Relaxed structures: amorphous C78H22 at 1.854 g/cm³

A learned potential made each cell by melting and quenching, and DFT then relaxed it at 0 K.

A cell of the glass, at a fixed density (C92H26), relaxed in r2SCAN+rVV10:
118
Lattice="10.0437 0 0 0 10.0437 0 0 0 10.0437" pbc="T T T"
H 4.044 6.913 0.293
H 7.044 0.692 0.48
C 1.127 0.904 0.745
H 3.699 2.207 0.714
H 7.94 3 0.744
C 6.977 5.398 0.732
C 6.971 6.799 0.72
C 7.322 9.698 0.667
C 1.322 5.284 0.942
C 2.062 6.465 0.906
C 0.151 1.848 1.088
C 2.213 8.755 1.088
H 8.337 9.712 1.098
H 3.243 8.932 1.44
C 1.372 9.872 1.595
C 7.77 3.375 1.744
C 1.697 7.517 1.671
C 6.364 9.097 1.655
C 6.851 4.461 1.827
C 6.406 7.605 1.854
H 9.819 4.317 2.009
C 0.394 5.183 1.987
H 4.598 2.995 2.136
H 5.411 7.251 2.14
H 5.542 0.915 2.174
C 5.526 9.885 2.327
C 9.662 1.902 2.412
H 2.908 2.62 2.6
H 7.038 7.385 2.733
C 8.637 2.957 2.77
C 0.902 7.39 2.806
C 0.792 9.801 2.888
C 3.891 2.939 2.962
C 0.242 6.164 2.95
C 6.337 4.677 3.149
H 4.819 9.494 3.051
C 0.031 0.886 3.307
H 4.259 2.158 3.635
C 3.821 4.271 3.631
C 4.974 5.069 3.62
C 0.894 8.525 3.707
H 9.61 6.026 3.785
C 8.538 3.784 3.938
C 7.326 4.498 4.099
C 4.902 6.281 4.293
C 2.63 4.617 4.417
C 3.649 6.882 4.559
C 9.875 0.938 4.79
C 1.768 3.496 4.836
C 2.519 6.102 4.781
C 5.912 7.028 4.948
C 3.93 8.287 5.028
H 9.386 0.017 5.13
H 9.271 1.778 5.119
C 1.207 8.351 5.068
C 9.305 4.008 5.195
C 1.254 0.963 5.312
C 2.121 2.056 5.257
C 5.337 8.263 5.282
C 3.236 9.428 5.433
C 7.188 5.005 5.494
C 0.577 3.83 5.596
C 7.027 6.548 5.638
C 1.746 7.113 5.708
C 3.997 0.513 5.831
H 6.224 4.629 5.83
C 1.746 9.601 5.79
C 3.412 1.793 5.876
C 8.35 4.385 6.176
C 5.931 9.127 6.174
C 5.267 0.303 6.374
C 4.078 2.811 6.544
C 7.567 7.376 6.665
C 3.44 4.056 6.851
C 0.856 3.928 7.003
H 9.524 6.452 6.993
C 2.414 7.224 6.995
C 6.998 8.663 6.98
C 5.884 1.28 7.144
C 5.348 2.584 7.149
C 4.25 5.171 7.167
H 9.278 0.263 7.358
C 1.661 9.477 7.374
C 8.533 4.021 7.53
C 2.155 4.159 7.471
C 3.441 6.357 7.518
C 8.663 6.894 7.485
C 5.51 4.949 7.727
C 6.059 3.638 7.765
C 9.859 3.88 7.947
C 6.951 0.888 7.99
C 2.077 8.326 7.966
C 7.399 3.311 8.14
H 6.084 5.782 8.119
C 9.793 0.755 8.175
C 7.251 9.483 8.16
C 1.129 0.443 8.321
C 7.73 1.955 8.476
C 2.24 4.804 8.782
C 3.017 5.97 8.818
C 8.569 6.849 8.827
C 9.088 1.667 8.904
H 3.828 2.647 9.083
C 0.223 3.655 9.337
H 4.816 9.141 9.273
C 3.763 9.402 9.346
H 9.337 6.315 9.389
C 7.396 8.891 9.439
C 3.29 0.603 9.489
C 1.815 0.765 9.473
C 2.674 8.354 9.496
C 7.56 7.488 9.652
H 5.125 1.685 9.842
C 4.047 1.848 9.79
C 1.311 4.513 9.786
C 9.772 2.54 9.901
H 7.431 4.943 9.897
C 3.02 6.895 9.912

A cell of the glass, at a fixed density (C92H26), relaxed in r2SCAN+rVV10:
118
Lattice="10.0437 0 0 0 10.0437 0 0 0 10.0437" pbc="T T T"
C 2.514 9.58 0.004
H 4.249 4.457 0.201
C 2.758 7.287 0.19
H 8.267 7.884 0.328
C 6.734 6.229 0.395
H 5.469 0.801 0.608
C 7.254 2.979 0.597
C 3.27 8.559 0.567
C 1.804 0.516 0.781
C 0.409 2.814 0.75
C 2.105 5.081 0.925
C 0.316 0.433 0.98
C 9.542 1.689 0.956
C 8.115 1.821 1.152
C 6.258 4.028 1.206
C 1.705 2.758 1.336
C 2.754 6.308 1.28
C 2.412 1.542 1.402
H 1.289 7.751 1.351
C 5.947 0.411 1.506
H 3.489 1.563 1.547
C 2.485 3.894 1.487
H 4.832 7.66 1.461
C 6.76 5.445 1.556
C 9.907 9.356 1.647
C 7.277 0.758 1.807
C 4.201 8.512 1.78
H 5.699 3.606 2.052
H 3.397 3.828 2.071
C 0.559 8.041 2.068
C 5.282 9.47 2.273
H 8.626 7.169 2.391
C 9.665 6.886 2.482
C 2.951 6.59 2.668
C 6.855 6.083 2.779
H 6.538 7.124 2.761
C 9.136 9.642 2.846
C 7.821 10.032 2.904
C 9.864 5.655 3.064
C 3.523 7.959 3.065
H 10.014 2.055 3.154
C 1.1 8.677 3.329
C 1.07 5.006 3.437
C 5.75 9 3.539
C 8.722 4.859 3.62
C 2.424 8.849 3.638
C 2.261 5.834 3.68
C 1.137 3.716 3.844
C 7.526 5.641 3.913
H 5.069 6.038 3.866
C 9.932 9.235 3.912
C 10.037 2.794 3.971
C 8.785 3.577 4.024
C 7.083 9.368 3.96
H 2.116 3.329 4.119
C 4.653 8.111 4.215
H 7.898 3.121 4.459
C 2.911 9.667 4.667
C 4.942 6.675 4.752
H 0.094 2.167 4.87
H 2.346 0.432 5.115
C 2.558 5.821 5.051
C 7.918 9.055 5.136
C 7.306 6.015 5.232
C 4.048 9.091 5.249
C 9.307 9.157 5.152
C 3.784 6.19 5.559
C 6.082 6.46 5.695
H 0.575 5.64 5.778
H 8.082 5.751 5.936
C 1.575 5.357 6.114
H 0.96 9.881 6.168
H 0.421 3.589 6.356
C 4.515 9.297 6.533
C 0.018 9.425 6.457
C 1.431 3.919 6.584
H 6.37 8.849 6.59
C 7.446 8.914 6.553
C 4.176 5.987 6.865
H 1.776 5.975 6.986
C 5.54 6.253 7.001
H 4.941 8.444 7.041
C 7.849 0.2 7.161
C 9.232 0.426 7.18
C 4.457 0.521 7.271
C 2.053 2.952 7.299
H 8.234 4.897 7.436
C 0.36 8.269 7.369
C 5.546 1.443 7.495
C 8.013 7.843 7.478
C 6.958 1.219 7.589
C 9.827 1.613 7.647
C 1.215 1.748 7.639
C 9.365 7.398 7.648
H 3.557 5.671 7.695
C 3.347 1.113 7.784
C 2.014 0.687 7.971
C 3.435 2.578 8.024
C 4.952 2.71 7.973
C 8.999 4.979 8.196
C 7.64 2.224 8.317
C 8.967 2.53 8.267
C 6.133 6.358 8.268
C 1.467 8.267 8.295
C 9.677 6.191 8.406
C 7.187 7.321 8.535
C 1.958 9.483 8.721
C 9.37 3.827 8.848
C 5.632 3.372 8.963
H 3.165 2.787 9.073
C 0.803 6.14 9.202
C 1.743 7.187 9.21
C 6.917 2.909 9.309
C 5.889 5.68 9.462
C 0.212 3.905 9.943
C 7.508 7.279 9.892
C 5.301 4.393 9.968
C 1.038 5.042 10.038

A cell of the glass, at a fixed density (C93H26), relaxed in r2SCAN+rVV10:
119
Lattice="10.0792 0 0 0 10.0792 0 0 0 10.0792" pbc="T T T"
C 6.807 2.01 0.183
C 6.98 7.735 0.216
C 1.197 8.465 0.171
C 8.938 3.017 0.329
C 6.531 9.088 0.321
C 5.383 2.176 0.482
C 3.287 1.17 0.616
C 7.56 3.089 0.56
C 9.213 6.985 0.639
C 6.456 6.632 0.806
C 1.059 1.58 0.916
C 4.051 4.286 0.894
C 0.418 7.414 0.935
C 7.255 5.467 1.023
C 5.376 3.601 1.08
C 6.676 4.127 1.072
C 8.653 5.737 1.122
C 2.094 9.195 1.12
C 4.577 1.05 1.163
H 3.23 3.654 1.247
H 5.432 6.644 1.154
C 2.113 0.612 1.329
C 9.816 3.576 1.342
H 3.963 5.241 1.407
H 6.99 0.612 1.596
C 0.739 2.638 1.727
C 6.465 9.736 1.696
C 9.626 4.891 1.776
C 2.936 8.434 1.946
C 4.994 10.03 1.887
C 1.099 6.766 2
H 2.292 0.754 2.399
C 2.394 7.197 2.438
C 4.251 8.852 2.406
C 0.518 5.624 2.545
H 1.29 2.762 2.65
H 8.516 7.2 2.937
C 7.042 9.138 2.94
H 10.023 1.326 3.286
C 3.144 6.357 3.315
C 4.962 7.958 3.256
C 8.226 9.697 3.517
C 4.521 6.619 3.597
C 9.68 9.373 3.565
C 1.063 5.127 3.818
C 6.213 8.471 3.8
C 2.537 5.206 3.852
C 8.846 7.14 3.963
C 0.156 0.609 4.089
H 0.643 4.168 4.053
C 5.337 5.539 4.098
C 9.826 8.167 4.311
C 3.304 4.202 4.37
C 4.726 4.268 4.352
C 1.538 0.864 4.532
C 1.719 2.251 4.636
H 0.79 2.794 4.591
H 0.706 5.79 4.624
C 8.037 0.237 4.748
C 2.921 2.872 4.746
C 5.189 2.908 4.701
H 6.228 2.597 4.751
C 6.665 5.635 4.803
C 8.047 6.403 4.82
C 4.089 2.073 4.933
H 4.579 10.034 4.902
H 6.983 4.6 4.954
C 2.439 0.011 5.109
C 9.257 0.838 5.207
C 6.414 8.588 5.226
C 3.849 0.615 5.378
C 0.581 8.186 5.516
C 1.898 8.878 5.72
C 7.146 9.744 5.66
C 8.019 6.426 6.21
C 6.082 7.681 6.229
C 6.427 6.211 6.253
H 4.072 0.529 6.454
C 9.562 1.033 6.49
H 0.481 1.336 6.782
C 0.148 7.572 6.799
H 6.134 3.464 6.999
C 7.386 9.975 7.024
C 2.247 8.535 7.051
C 8.929 6.965 7.176
C 5.521 5.526 7.267
C 8.697 0.452 7.539
C 5.668 8.327 7.455
C 5.514 4.158 7.559
C 1.225 7.852 7.68
H 1.911 2.295 7.779
H 9.289 9.624 7.822
C 4.498 6.312 7.897
C 4.473 7.745 7.922
C 6.484 9.409 7.918
C 3.2 8.509 8.276
H 5.116 1.572 8.431
C 8.337 6.854 8.421
H 7.525 6.132 8.451
C 4.749 3.675 8.633
H 3.429 9.481 8.724
C 8.499 1.274 8.769
C 1.945 1.942 8.807
C 3.67 5.762 8.905
C 1.981 7.716 8.997
C 4.625 2.272 9.117
C 2.339 6.274 9.218
H 1.656 4.275 9.293
C 1.389 5.323 9.296
H 0.336 5.557 9.268
C 6.602 9.869 9.267
C 7.278 1.072 9.395
C 9.431 2.113 9.43
C 3.215 1.798 9.475
C 4.074 4.562 9.471
H 8.758 8.657 9.497
C 0.797 1.792 9.569
C 8.378 7.652 9.677
H 0.534 9.185 9.764

A cell of the glass, at a fixed density (C92H26), relaxed in r2SCAN+rVV10:
118
Lattice="10.0437 0 0 0 10.0437 0 0 0 10.0437" pbc="T T T"
C 4.229 3.435 0.03
C 7.548 1.708 0.126
C 6.517 2.717 0.252
C 3.884 7.708 0.335
C 0.188 1.46 0.466
C 4.556 4.696 0.517
C 0.09 7.597 0.489
C 3.321 8.971 0.543
C 0.639 8.874 0.588
H 3.739 5.386 0.664
C 8.813 1.892 0.832
C 1.081 4.752 0.798
C 6.797 3.961 0.936
C 5.834 5.08 0.865
C 2.066 3.742 1.03
C 5.957 6.463 1.245
H 7.421 7.991 1.159
C 4.941 7.445 1.257
C 1.214 0.927 1.506
C 0.842 5.785 1.636
C 9.791 6.821 1.662
C 3.882 9.543 1.717
C 0.909 9.569 1.706
C 7.22 7.082 1.751
C 7.871 3.904 1.853
C 8.428 6.283 1.858
C 2.409 1.528 2.019
C 8.681 2.727 1.962
C 4.975 8.626 2.125
C 2.499 3.028 2.191
C 3.554 0.711 2.35
H 5.424 1.628 2.491
C 8.489 5.049 2.484
C 1.464 6.265 2.845
H 8.72 9.908 2.819
C 0.368 7.414 2.946
C 0.634 8.981 3.053
C 4.616 1.347 3.209
C 9.412 2.535 3.162
C 6.859 7.582 3.164
C 5.862 8.61 3.21
C 3.262 3.534 3.294
C 2.763 6.046 3.426
C 9.508 4.962 3.494
H 2.826 8.766 3.475
C 9.526 9.951 3.562
C 9.931 1.361 3.766
C 4.221 2.658 3.786
C 3.397 4.904 3.794
C 0.275 6.202 3.872
H 3.136 6.93 3.921
C 1.874 9.017 3.906
C 9.751 3.689 3.985
H 8.065 6.263 4.238
C 7.429 7.116 4.295
C 5.42 0.689 4.354
C 5.914 9.435 4.399
H 9.119 9.57 4.504
H 5.068 5.97 4.583
C 0.668 1.828 4.875
C 5.084 2.906 4.866
H 0.598 6.31 4.904
C 4.361 5.225 4.965
C 0.496 3.198 5.062
C 5.797 1.744 5.241
H 4.308 7.656 5.221
C 1.611 9.032 5.175
C 5.188 4.117 5.519
H 1.192 1.209 5.585
C 7.252 7.713 5.579
C 6.549 8.91 5.58
H 8.586 5.362 5.687
H 2.912 3.22 5.788
C 3.556 5.891 6.086
C 3.792 7.326 6.116
C 0.741 8.997 6.1
C 6.754 1.879 6.269
C 0.892 3.629 6.372
H 7.431 1.079 6.537
H 3.715 9.368 6.528
H 6.427 9.458 6.507
C 2.388 3.645 6.636
C 6.04 4.197 6.607
C 8.671 5.928 6.607
C 7.945 7.109 6.699
C 2.694 5.132 6.822
C 6.842 3.089 6.939
C 3.499 8.379 6.935
H 6.124 5.113 7.182
C 0.255 8.513 7.156
H 2.686 3.096 7.532
C 0.069 3.955 7.471
C 9.458 5.28 7.586
H 2.118 5.612 7.61
H 7.563 3.19 7.742
H 7.873 7.618 7.658
C 3.191 8.344 8.322
C 0.404 8.295 8.437
H 9.397 0.659 8.619
H 4.1 6.399 8.607
C 0.452 3.502 8.775
H 5.58 9.253 8.84
C 9.839 5.77 8.862
C 3.685 7.294 9.05
C 3.303 0.901 9.123
C 5.801 0.212 9.196
C 0.284 0.733 9.167
C 0.927 2.096 9.248
C 0.007 7.143 9.229
C 4.741 1.165 9.322
C 1.022 9.422 9.299
C 2.715 9.494 9.263
C 2.419 1.982 9.359
H 7.83 9.72 9.448
C 7.113 0.489 9.546
C 0.364 4.648 9.605
C 5.194 2.444 9.793
C 2.87 3.135 9.983
